Relaxed structures: CoGa on InAlAs2(110)

The contact is strained to fit the semiconductor's face, in one or more orientations, and the learned potential PET-MAD chose the terminations. DFT then relaxed each cell, with the semiconductor's middle held.

A periodic cell with two interfaces (Al15As28Co30Ga25In12), relaxed in r2SCAN:
110
Lattice="0 5.9013 0 -8.3112 0 0 2.7915 -2.9588 39.9728" pbc="T T T"
Al -4.156 0 1.039
Al 0 0 1.039
As -6.233 1.348 1.039
As -2.078 1.348 1.039
In -6.233 2.951 3.117
In -2.078 2.951 3.117
As -4.156 4.554 3.117
As 0 4.554 3.117
Al -4.156 0 5.194
Al 0 0 5.194
As -6.233 1.348 5.194
As -2.078 1.348 5.194
In -6.237 3.016 7.23
In -2.052 2.909 7.296
As -4.111 4.537 7.255
As -0.026 4.569 7.279
As -6.233 1.327 9.218
Al -4.17 0.03 9.292
Al 0.034 -0.005 9.377
As -2.063 1.342 9.422
In -2.081 3.181 11.315
In -6.041 2.692 11.397
As 0.226 4.471 11.379
As -4.277 4.662 11.366
Al -4.973 -0.886 13.847
Al 0.514 -0.887 13.82
Al -5.039 2.046 13.902
As 0.615 2.011 13.861
As -2.345 2.091 13.901
As -2.223 -0.868 13.959
Co -6.422 0.549 15.27
Co -3.592 0.589 15.29
Co -0.88 0.627 15.275
Co -6.431 3.55 15.28
Co -3.589 3.549 15.308
Co -0.878 3.484 15.286
Ga -5.017 -0.894 16.699
Ga 0.514 -0.892 16.709
Ga -5.02 2.063 16.696
Ga 0.531 2.056 16.748
Ga -2.231 -0.888 16.772
Ga -2.246 2.062 16.799
Co -6.385 0.581 18.155
Co -3.64 0.585 18.186
Co -0.86 0.58 18.19
Co -6.403 3.535 18.164
Co -3.639 3.545 18.19
Co -0.845 3.542 18.191
Ga -5.023 -0.889 19.583
Ga -2.242 -0.887 19.596
Ga 0.537 -0.886 19.589
Ga -5.021 2.062 19.58
Ga -2.241 2.061 19.595
Ga 0.535 2.057 19.591
Co -6.397 0.588 21.014
Co -3.628 0.586 21.015
Co -0.855 0.585 21.019
Co -6.386 3.535 21.013
Co -3.628 3.538 21.017
Co -0.868 3.538 21.016
Ga -5.011 -0.891 22.441
Ga 0.527 -0.886 22.437
Ga -5.008 2.063 22.442
Ga -2.243 2.062 22.446
Ga 0.526 2.061 22.436
Ga -2.241 -0.89 22.451
Co -6.376 0.594 23.841
Co -3.624 0.586 23.849
Co -6.394 3.529 23.845
Co -0.881 0.595 23.854
Co -3.623 3.531 23.856
Co -0.864 3.533 23.855
Ga 0.527 -0.887 25.227
Ga -5 -0.894 25.281
Ga -2.253 -0.891 25.34
Ga -5.015 2.058 25.325
Ga -2.249 2.062 25.34
Ga 0.537 2.063 25.265
Co -6.418 0.539 26.733
Co -0.816 0.59 26.717
Co -0.816 3.551 26.748
Co -3.652 0.591 26.758
Co -3.651 3.501 26.762
Co -6.424 3.583 26.75
As -4.954 -0.94 28.141
As 0.457 -0.852 28.117
As 0.555 2.088 28.077
Ga -2.277 -0.933 28.22
Al -5.026 2.061 28.204
Al -2.197 2.063 28.185
As -5.32 1.51 30.648
In -3.255 -0.229 30.654
In 0.706 0.178 30.707
As -1.469 1.698 30.658
As 0.727 -1.607 32.651
Al -5.506 2.914 32.67
Al -1.367 2.966 32.729
As -3.448 -1.666 32.781
In -3.442 -0.008 34.778
In 0.714 -0.008 34.778
As -5.52 1.595 34.778
As -1.364 1.595 34.778
As -3.442 -1.611 36.856
As 0.714 -1.611 36.856
Al -5.52 2.942 36.856
Al -1.364 2.942 36.856
In -3.442 -0.008 38.934
In 0.714 -0.008 38.934
As -5.52 1.595 38.934
As -1.364 1.595 38.934

A periodic cell with two interfaces (Al28As52Co65Ga64In24), relaxed in r2SCAN:
233
Lattice="8.3112 0 0 0 11.8026 0 3.8716 1.6103 41.3237" pbc="T T T"
As 2.078 1.348 1.039
As 6.233 1.348 1.039
Al 4.156 5.901 1.039
Al 8.311 5.901 1.039
As 2.078 7.249 1.039
As 6.233 7.249 1.039
Al 4.156 11.803 1.039
Al 8.311 11.803 1.039
In 2.078 2.951 3.117
In 6.233 2.951 3.117
As 4.156 4.554 3.117
As 8.311 4.554 3.117
In 2.078 8.852 3.117
In 6.233 8.852 3.117
As 4.156 10.455 3.117
As 8.311 10.455 3.117
As 2.078 1.348 5.194
As 6.233 1.348 5.194
Al 4.156 5.901 5.194
Al 8.311 5.901 5.194
As 2.078 7.249 5.194
As 6.233 7.249 5.194
Al 4.156 11.803 5.194
Al 8.311 11.803 5.194
As 4.142 4.489 7.216
As 8.252 4.535 7.216
In 2.024 2.939 7.292
In 6.229 2.893 7.292
In 2.09 8.916 7.254
In 6.236 8.86 7.29
As 4.186 10.482 7.297
As 8.31 10.462 7.29
Al 4.108 5.951 9.182
Al 8.293 5.975 9.191
As 2.078 1.288 9.33
As 2.05 7.297 9.292
As 6.341 1.276 9.358
As 6.144 7.338 9.43
Al 4.187 11.876 9.374
Al 8.371 11.637 9.488
As 8.755 4.531 11.106
As 4.367 4.6 11.17
In 6.571 2.99 11.317
In 2.464 2.776 11.455
In 5.174 8.654 11.623
In 9.273 7.654 11.737
As 8.545 10.251 11.675
As 4.14 11.157 11.72
Al 2.136 10.781 13.222
As 9.282 1.469 13.384
Al 4.435 5.542 13.442
As 3.077 7.876 13.361
Al 5.854 11.922 13.398
Al 8.29 4.2 13.479
As 7.161 6.627 13.48
Ga 6.862 9.41 13.474
As 4.78 2.645 13.595
Co 7.058 2.128 13.688
Co 2.601 9.322 15.225
Ga 2.098 4.746 15.348
Co 1.672 11.984 15.345
Co 9.019 2.778 15.391
Co 4.379 4.08 15.45
Co 3.492 6.708 15.398
Ga 9.509 7.38 15.441
Ga 8.61 10.005 15.424
Ga 3.95 11.293 15.41
Ga 7.631 0.754 15.515
Co 5.311 1.448 15.546
Ga 2.995 2.127 15.49
Co 8.142 5.462 15.478
Co 7.237 8.024 15.469
Ga 4.902 8.676 15.485
Co 6.23 10.629 15.469
Ga 6.703 3.492 15.568
Ga 5.793 6.062 15.605
Ga 2.11 10.643 17.447
Co 3.49 0.801 17.533
Ga 9.485 1.466 17.504
Co 2.541 3.44 17.538
Ga 8.569 4.099 17.511
Ga 3.933 5.4 17.527
Co 1.649 6.057 17.521
Ga 3.02 8.032 17.479
Co 9.038 8.691 17.527
Ga 6.729 9.336 17.532
Co 4.404 9.988 17.543
Co 8.122 11.296 17.525
Co 7.177 2.119 17.592
Ga 4.861 2.789 17.558
Co 6.255 4.761 17.591
Ga 7.653 6.729 17.562
Co 5.322 7.386 17.577
Ga 5.8 11.947 17.553
Ga 7.648 0.814 19.601
Co 5.331 1.473 19.612
Ga 3.025 2.13 19.584
Co 9.031 2.785 19.585
Ga 6.727 3.444 19.617
Co 4.415 4.092 19.606
Ga 2.11 4.753 19.586
Co 8.128 5.404 19.6
Ga 5.806 6.063 19.617
Co 3.494 6.719 19.583
Ga 9.497 7.376 19.576
Co 7.177 8.036 19.61
Ga 4.872 8.694 19.604
Co 2.559 9.345 19.551
Ga 8.57 9.998 19.581
Co 6.268 10.665 19.596
Ga 3.951 11.307 19.59
Co 9.949 11.962 19.572
Ga 9.512 1.477 21.645
Co 2.572 3.444 21.645
Ga 3.97 5.411 21.644
Ga 3.044 8.047 21.637
Co 9.049 8.697 21.633
Ga 2.123 10.661 21.637
Co 3.51 12.631 21.642
Co 7.209 2.13 21.655
Ga 4.893 2.79 21.658
Ga 8.588 4.105 21.661
Co 6.288 4.757 21.676
Co 9.969 6.081 21.657
Ga 7.663 6.726 21.656
Co 5.353 7.38 21.658
Ga 6.734 9.353 21.663
Co 4.425 10.008 21.65
Co 8.124 11.309 21.67
Ga 5.816 11.969 21.663
Co 5.381 1.482 23.724
Ga 3.068 2.142 23.713
Co 9.069 2.795 23.726
Ga 6.765 3.454 23.723
Co 4.449 4.099 23.702
Ga 10.453 4.76 23.697
Co 8.151 5.422 23.735
Ga 5.842 6.076 23.699
Co 3.53 6.734 23.677
Ga 9.525 7.392 23.711
Co 7.224 8.051 23.709
Ga 4.908 8.712 23.703
Co 2.589 9.364 23.71
Ga 8.602 10.017 23.717
Co 6.296 10.681 23.747
Ga 3.988 11.325 23.707
Co 9.996 11.99 23.701
Ga 7.682 12.634 23.731
Co 6.324 4.786 25.746
Ga 4.018 5.422 25.725
Co 10.019 6.061 25.726
Co 5.402 7.392 25.711
Ga 3.072 8.051 25.734
Ga 9.556 1.496 25.771
Co 7.239 2.147 25.789
Ga 4.932 2.803 25.756
Co 2.618 3.472 25.76
Ga 8.627 4.141 25.817
Ga 7.703 6.729 25.824
Co 9.066 8.714 25.754
Ga 6.774 9.373 25.801
Co 4.454 10.041 25.768
Ga 10.461 10.68 25.79
Co 8.157 11.335 25.783
Co 3.565 12.628 25.759
Ga 5.852 11.974 25.861
Co 3.598 6.711 27.694
Ga 4.889 8.689 27.727
Ga 3.066 2.197 27.774
Co 9.073 2.827 27.807
Ga 6.794 3.501 27.831
Co 4.523 4.12 27.757
Ga 9.609 7.358 27.756
Co 7.274 8.075 27.819
Co 2.607 9.354 27.792
Co 10.035 12.036 27.795
Co 5.434 1.553 27.875
Ga 5.873 6.096 27.936
Ga 8.67 10.057 27.941
Ga 7.737 12.615 27.881
Ga 10.555 4.806 28.006
Co 8.206 5.443 28.045
Co 6.341 10.628 28.001
Ga 3.986 11.297 28
Al 9.629 1.48 29.832
As 4.726 3.039 29.774
Co 3.679 12.851 29.805
As 8.604 3.917 29.864
Al 8.148 7.261 29.948
Al 3.936 7.469 29.933
As 6.187 9.015 29.897
Al 5.962 12.113 29.87
As 10.216 8.791 30.068
As 7.973 12.324 31.724
In 6.135 4.348 31.772
In 10.155 4.699 31.936
As 3.839 12.022 31.942
As 4.066 6.088 31.979
In 9.977 10.514 31.987
As 7.989 6.221 32.148
In 5.969 10.398 32.216
Al 3.881 1.599 34.027
Al 8.023 1.637 34.013
As 5.952 2.954 34.018
As 10.119 2.976 33.974
Al 3.837 7.448 34.021
Al 8.052 7.547 34.137
As 10.105 8.874 34.053
As 5.935 8.77 34.176
In 5.949 4.561 36.129
In 10.105 4.561 36.129
As 3.872 6.164 36.129
As 8.027 6.164 36.129
In 5.949 10.462 36.129
In 10.105 10.462 36.129
As 3.872 12.065 36.129
As 8.027 12.065 36.129
Al 3.872 1.61 38.207
Al 8.027 1.61 38.207
As 5.949 2.958 38.207
As 10.105 2.958 38.207
Al 3.872 7.512 38.207
Al 8.027 7.512 38.207
As 5.949 8.859 38.207
As 10.105 8.859 38.207
In 5.949 4.561 40.285
In 10.105 4.561 40.285
As 3.872 6.164 40.285
As 8.027 6.164 40.285
In 5.949 10.462 40.285
In 10.105 10.462 40.285
As 3.872 12.065 40.285
As 8.027 12.065 40.285

A periodic cell with two interfaces (Al24As52Co48Ga60In28), relaxed in r2SCAN:
212
Lattice="8.3112 0 0 0 11.8026 0 2.073 -1.9896 41.2165" pbc="T T T"
Al 4.156 0 1.039
Al 8.311 0 1.039
As 2.078 1.348 1.039
As 6.233 1.348 1.039
Al 4.156 5.901 1.039
Al 8.311 5.901 1.039
As 2.078 7.249 1.039
As 6.233 7.249 1.039
In 2.078 2.951 3.117
In 6.233 2.951 3.117
As 4.156 4.554 3.117
As 8.311 4.554 3.117
In 2.078 8.852 3.117
In 6.233 8.852 3.117
As 4.156 10.455 3.117
As 8.311 10.455 3.117
Al 4.156 0 5.194
Al 8.311 0 5.194
As 2.078 1.348 5.194
As 6.233 1.348 5.194
Al 4.156 5.901 5.194
Al 8.311 5.901 5.194
As 2.078 7.249 5.194
As 6.233 7.249 5.194
In 2.079 2.954 7.266
In 6.234 2.955 7.266
As 4.164 4.549 7.275
As 8.32 4.549 7.275
In 2.077 8.856 7.266
In 6.232 8.856 7.266
As 4.147 10.45 7.275
As 8.302 10.45 7.275
As 1.971 1.329 9.322
As 6.126 1.33 9.322
As 2.186 7.231 9.321
As 6.342 7.231 9.321
Al 4.046 -0.019 9.367
Al 8.201 -0.019 9.367
Al 4.266 5.882 9.366
Al 8.422 5.882 9.367
In 2.279 2.802 11.454
In 6.434 2.802 11.454
As 4.173 4.641 11.515
As 8.328 4.641 11.516
In 1.879 8.702 11.454
In 6.034 8.702 11.454
As 4.141 10.542 11.516
As 8.297 10.542 11.517
Ga 0.857 -0.307 13.822
Ga 5.012 -0.306 13.821
Ga 2.952 1.686 13.809
Ga 7.107 1.686 13.809
Ga 3.302 5.595 13.821
Ga 7.457 5.594 13.822
Ga 1.206 7.587 13.809
Ga 5.362 7.587 13.809
Ga 1.052 3.657 14.011
Ga 5.208 3.656 14.012
Ga 3.106 9.558 14.012
Ga 7.262 9.558 14.011
Co 2.921 -0.248 15.279
Co 7.076 -0.248 15.278
Co 0.849 1.645 15.261
Co 5.005 1.645 15.262
Co 3.143 3.67 15.336
Co 7.299 3.669 15.337
Co 1.238 5.652 15.278
Co 5.394 5.652 15.278
Co 3.309 7.547 15.262
Co 7.465 7.547 15.261
Co 1.016 9.571 15.337
Co 5.172 9.572 15.336
Ga 0.93 -0.276 16.73
Ga 5.086 -0.276 16.73
Ga 3.02 1.69 16.709
Ga 7.176 1.689 16.71
Ga 1.059 3.652 16.735
Ga 5.214 3.653 16.735
Ga 3.229 5.625 16.729
Ga 7.384 5.625 16.729
Ga 1.139 7.591 16.709
Ga 5.295 7.591 16.709
Ga 3.1 9.554 16.735
Ga 7.256 9.554 16.735
Co 3.046 -0.273 18.151
Co 7.201 -0.273 18.151
Co 0.991 1.684 18.156
Co 5.147 1.684 18.156
Co 3.143 3.652 18.159
Co 7.298 3.652 18.159
Co 1.114 5.628 18.151
Co 5.269 5.629 18.151
Co 3.168 7.586 18.155
Co 7.324 7.585 18.155
Co 1.016 9.553 18.159
Co 5.172 9.553 18.159
Ga 5.134 -0.281 19.569
Ga 9.289 -0.281 19.569
Ga 3.089 1.687 19.569
Ga 7.245 1.687 19.569
Ga 1.074 3.655 19.567
Ga 5.23 3.655 19.567
Ga 3.181 5.62 19.569
Ga 7.337 5.621 19.569
Ga 1.07 7.588 19.569
Ga 5.226 7.588 19.569
Ga 3.085 9.556 19.567
Ga 7.24 9.556 19.567
Co 3.049 -0.283 20.984
Co 7.205 -0.283 20.984
Co 5.179 1.684 20.98
Co 9.335 1.684 20.982
Co 3.172 3.659 20.99
Co 7.327 3.659 20.988
Co 1.11 5.618 20.984
Co 5.266 5.619 20.984
Co 3.136 7.585 20.98
Co 7.291 7.586 20.982
Co 5.144 9.56 20.99
Co 9.299 9.56 20.988
Ga 5.089 -0.278 22.426
Ga 9.244 -0.279 22.426
Ga 3.113 1.683 22.401
Ga 7.268 1.683 22.4
Ga 1.136 3.657 22.41
Ga 5.292 3.657 22.409
Ga 3.226 5.623 22.427
Ga 7.382 5.623 22.426
Ga 5.203 7.585 22.401
Ga 9.358 7.585 22.401
Ga 3.023 9.558 22.409
Ga 7.179 9.558 22.41
Co 5.203 1.698 23.803
Co 9.358 1.698 23.804
Co 3.112 7.6 23.804
Co 7.269 7.6 23.804
Co 2.929 -0.318 23.87
Co 7.085 -0.319 23.87
Co 3.297 3.681 23.86
Co 7.452 3.681 23.86
Co 1.23 5.583 23.871
Co 5.386 5.584 23.87
Co 5.018 9.583 23.86
Co 9.174 9.583 23.86
Ga 3.117 1.687 25.137
Ga 7.272 1.688 25.137
Ga 5.198 7.589 25.138
Ga 9.354 7.589 25.138
Ga 5.032 -0.286 25.333
Ga 9.188 -0.286 25.333
Ga 5.366 3.627 25.315
Ga 9.521 3.627 25.316
Ga 3.283 5.616 25.332
Ga 7.438 5.616 25.333
Ga 2.949 9.529 25.315
Ga 7.105 9.529 25.316
As 2.092 2.663 27.617
As 6.249 2.663 27.616
As 2.064 8.564 27.616
As 6.22 8.564 27.616
In 4.365 0.814 27.688
In 8.52 0.812 27.688
In 3.947 6.715 27.688
In 8.103 6.712 27.688
As 4.042 -0.657 29.818
As 8.198 -0.657 29.82
Al 2.192 3.894 29.773
Al 6.348 3.894 29.772
As 4.267 5.244 29.819
As 8.422 5.244 29.821
Al 1.961 9.796 29.771
Al 6.117 9.796 29.772
In 4.154 0.964 31.877
In 8.309 0.964 31.878
As 2.084 2.558 31.861
As 6.239 2.558 31.861
In 4.153 6.866 31.877
In 8.308 6.866 31.878
As 2.067 8.46 31.861
As 6.223 8.46 31.861
As 4.159 -0.643 33.949
As 8.315 -0.643 33.949
Al 2.069 3.91 33.941
Al 6.225 3.91 33.941
As 4.145 5.259 33.949
As 8.301 5.258 33.949
Al 2.08 9.811 33.941
Al 6.235 9.811 33.941
In 4.151 0.961 36.022
In 8.306 0.961 36.022
As 2.073 2.564 36.022
As 6.229 2.564 36.022
In 4.151 6.862 36.022
In 8.306 6.862 36.022
As 2.073 8.465 36.022
As 6.229 8.465 36.022
As 4.151 -0.642 38.1
As 8.306 -0.642 38.1
Al 2.073 3.912 38.1
Al 6.229 3.912 38.1
As 4.151 5.259 38.1
As 8.306 5.259 38.1
Al 2.073 9.813 38.1
Al 6.229 9.813 38.1
In 4.151 0.961 40.178
In 8.306 0.961 40.178
As 2.073 2.564 40.178
As 6.229 2.564 40.178
In 4.151 6.862 40.178
In 8.306 6.862 40.178
As 2.073 8.465 40.178
As 6.229 8.465 40.178

A periodic cell with two interfaces (Al19As39Co36Ga39In22), relaxed in r2SCAN:
155
Lattice="0 5.9013 0 -12.4669 0 0 5.3354 -0.1182 40.147" pbc="T T T"
Al -8.311 0 1.039
Al -4.156 0 1.039
Al 0 0 1.039
As -10.389 1.348 1.039
As -6.233 1.348 1.039
As -2.078 1.348 1.039
In -10.389 2.951 3.117
In -6.233 2.951 3.117
In -2.078 2.951 3.117
As -8.311 4.554 3.117
As -4.156 4.554 3.117
As 0 4.554 3.117
Al -8.311 0 5.194
Al -4.156 0 5.194
Al 0 0 5.194
As -10.389 1.348 5.194
As -6.233 1.348 5.194
As -2.078 1.348 5.194
In -10.442 3.001 7.22
In -6.201 2.989 7.245
As -8.314 4.519 7.165
As -4.084 4.515 7.262
As -0.082 4.546 7.324
In -2.072 2.818 7.431
Al -8.26 0.012 9.167
As -10.428 1.24 9.156
As -6.162 1.303 9.235
Al -4.09 -0.025 9.311
Al -0.044 -0.021 9.439
As -2.092 1.386 9.736
As -8.217 4.223 10.866
In -10.569 2.89 11.096
In -6.111 2.647 11.449
As -4.358 4.935 11.605
As 0.281 4.964 11.798
In -2.781 1.8 12.534
Ga -2.272 4.725 12.768
Ga -9.008 4.908 13.007
Ga -9.119 1.804 13.153
Co -4.767 0.361 13.528
Co -4.733 3.349 13.479
Co 1.511 0.305 13.564
Co 1.543 3.378 13.614
Ga -0.29 1.843 14.121
Ga -6.601 1.884 14.131
Ga -6.576 4.785 14.203
Ga -0.291 4.795 14.362
Co -2.165 0.36 14.768
Co -2.163 3.309 14.754
Co -8.386 0.368 14.906
Co -8.431 3.352 14.896
Ga -4.054 1.855 15.373
Ga -4.036 4.795 15.366
Ga -10.321 1.847 15.496
Ga -10.291 4.815 15.504
Co -5.918 0.396 16.073
Co -5.914 3.323 16.078
Co 0.292 0.398 16.153
Co 0.289 3.306 16.155
Ga -1.599 1.847 16.684
Ga -7.806 1.863 16.744
Ga -1.609 4.797 16.721
Ga -7.795 4.801 16.763
Co -3.455 0.379 17.323
Co -3.453 3.322 17.322
Co -9.688 0.377 17.387
Co -9.694 3.329 17.388
Ga 0.904 1.849 18.03
Ga -5.311 1.854 17.978
Ga -5.312 4.804 17.967
Ga 0.901 4.802 18.017
Co -7.186 0.38 18.623
Co -0.983 0.378 18.624
Co -7.187 3.324 18.621
Co -0.984 3.323 18.629
Ga -2.851 1.854 19.241
Ga -2.85 4.805 19.243
Ga -9.074 1.848 19.254
Ga -9.073 4.8 19.253
Co -4.707 0.375 19.873
Co 1.508 0.371 19.895
Co -4.706 3.334 19.883
Co 1.513 3.321 19.895
Ga -6.574 1.858 20.513
Ga -0.358 1.856 20.537
Ga -6.58 4.797 20.507
Ga -0.362 4.793 20.532
Co -8.462 0.369 21.126
Co -8.46 3.319 21.121
Co -2.229 0.387 21.154
Co -2.233 3.336 21.153
Ga 2.117 1.835 21.777
Ga -4.107 1.864 21.8
Ga -4.097 4.818 21.797
Ga 2.127 4.786 21.769
Co -6.002 0.366 22.381
Co 0.234 0.35 22.417
Co -5.994 3.354 22.426
Co 0.224 3.335 22.457
Ga -7.838 1.839 23.032
Ga -1.61 1.861 23.093
Ga -7.841 4.788 23.058
Ga -1.608 4.826 23.141
Co 2.789 0.327 23.649
Co 2.783 3.296 23.622
Co -3.481 0.394 23.728
Co -3.489 3.384 23.723
Ga -5.454 1.812 24.233
Ga 0.866 1.79 24.248
Ga 0.896 4.819 24.307
Ga -5.443 4.866 24.326
Al 3.303 4.68 25.536
As -2.984 1.951 25.55
In 3.287 1.774 25.772
In -3.031 4.881 25.95
In -0.363 2.193 26.53
As -6.875 4.744 26.558
In -5.877 2.287 26.723
As 1.11 4.44 26.802
As 3.291 1.231 28.499
Al -2.957 5.732 28.598
Al -7.093 5.772 28.792
Al 1.176 5.808 28.807
As -5.03 1.193 28.897
As -0.906 1.196 28.853
In 3.259 2.792 30.662
In -0.902 2.894 30.831
As -7.158 4.403 30.828
As 1.223 4.423 30.838
As -2.973 4.478 30.77
In -5.031 2.885 30.874
As 3.261 1.254 32.826
As -5.057 1.22 32.896
As -0.883 1.238 32.876
Al -7.151 5.785 32.878
Al -2.965 5.799 32.87
Al 1.202 5.789 32.887
In -5.054 2.832 34.953
In -0.898 2.832 34.953
In 3.258 2.832 34.953
As -7.131 4.435 34.953
As -2.976 4.435 34.953
As 1.18 4.435 34.953
As -5.054 1.229 37.03
As -0.898 1.229 37.03
As 3.258 1.229 37.03
Al -7.131 5.783 37.03
Al -2.976 5.783 37.03
Al 1.18 5.783 37.03
In -5.054 2.832 39.108
In -0.898 2.832 39.108
In 3.258 2.832 39.108
As -7.131 4.435 39.108
As -2.976 4.435 39.108
As 1.18 4.435 39.108
